Relaxed point defects in Mo5Ti11N15 (I4mm)

Each is one defect in a periodic cell, named by the atoms that it adds and removes. Nearby atoms may have rearranged, and its site needn't be the most stable one. Unless it was free, the lattice is the bulk crystal's, which may come from another functional.

One N vacancy (Mo10N29Ti22), relaxed in r2SCAN:
61
Lattice="8.4656 0 0 0 8.4656 0 0 0 8.5006" pbc="T T T"
N 4.233 0 0.004
N 2.139 2.149 0.027
Ti 4.233 2.104 0.031
N 6.327 2.149 0.027
Ti 2.129 4.233 0.007
Ti 6.337 4.233 0.007
N 2.139 6.317 0.027
N 6.327 6.317 0.027
Ti 4.233 6.362 0.031
Mo 0 0 2.016
N 2.117 4.233 2.046
N 6.349 4.233 2.046
N 2.156 0 2.144
Ti 4.233 0 2.131
N 6.31 0 2.144
N 4.233 2.13 2.07
N 0 2.152 2.137
N 0 6.314 2.137
N 4.233 6.335 2.07
Ti 2.133 2.149 2.167
Ti 6.332 2.149 2.167
Ti 0 4.233 2.161
Ti 4.233 4.233 2.15
Ti 2.133 6.316 2.167
Ti 6.332 6.316 2.167
N 0 0 4.25
Mo 4.233 2.234 4.2
N 0 4.233 4.238
Mo 2.228 4.233 4.184
Mo 6.237 4.233 4.184
Mo 4.233 6.231 4.2
Ti 2.097 0 4.28
N 4.233 0 4.253
Ti 6.368 0 4.28
Ti 0 2.096 4.269
N 2.09 2.091 4.277
N 6.376 2.091 4.277
Ti 0 6.37 4.269
N 2.09 6.375 4.277
N 6.376 6.375 4.277
Mo 4.233 4.233 6.238
N 2.109 0 6.318
N 6.357 0 6.318
N 0 2.11 6.326
Ti 0 4.233 6.331
N 0 6.356 6.326
Ti 0 0 6.399
Ti 4.233 0 6.371
Ti 2.079 2.089 6.439
N 4.233 2.084 6.393
Ti 6.386 2.089 6.439
N 2.075 4.233 6.385
N 6.39 4.233 6.385
Ti 2.079 6.376 6.439
N 4.233 6.382 6.393
Ti 6.386 6.376 6.439
Mo 2.018 0 8.446
Mo 6.448 0 8.446
Mo 0 2.06 8.464
N 4.233 4.233 8.485
Mo 0 6.406 8.464
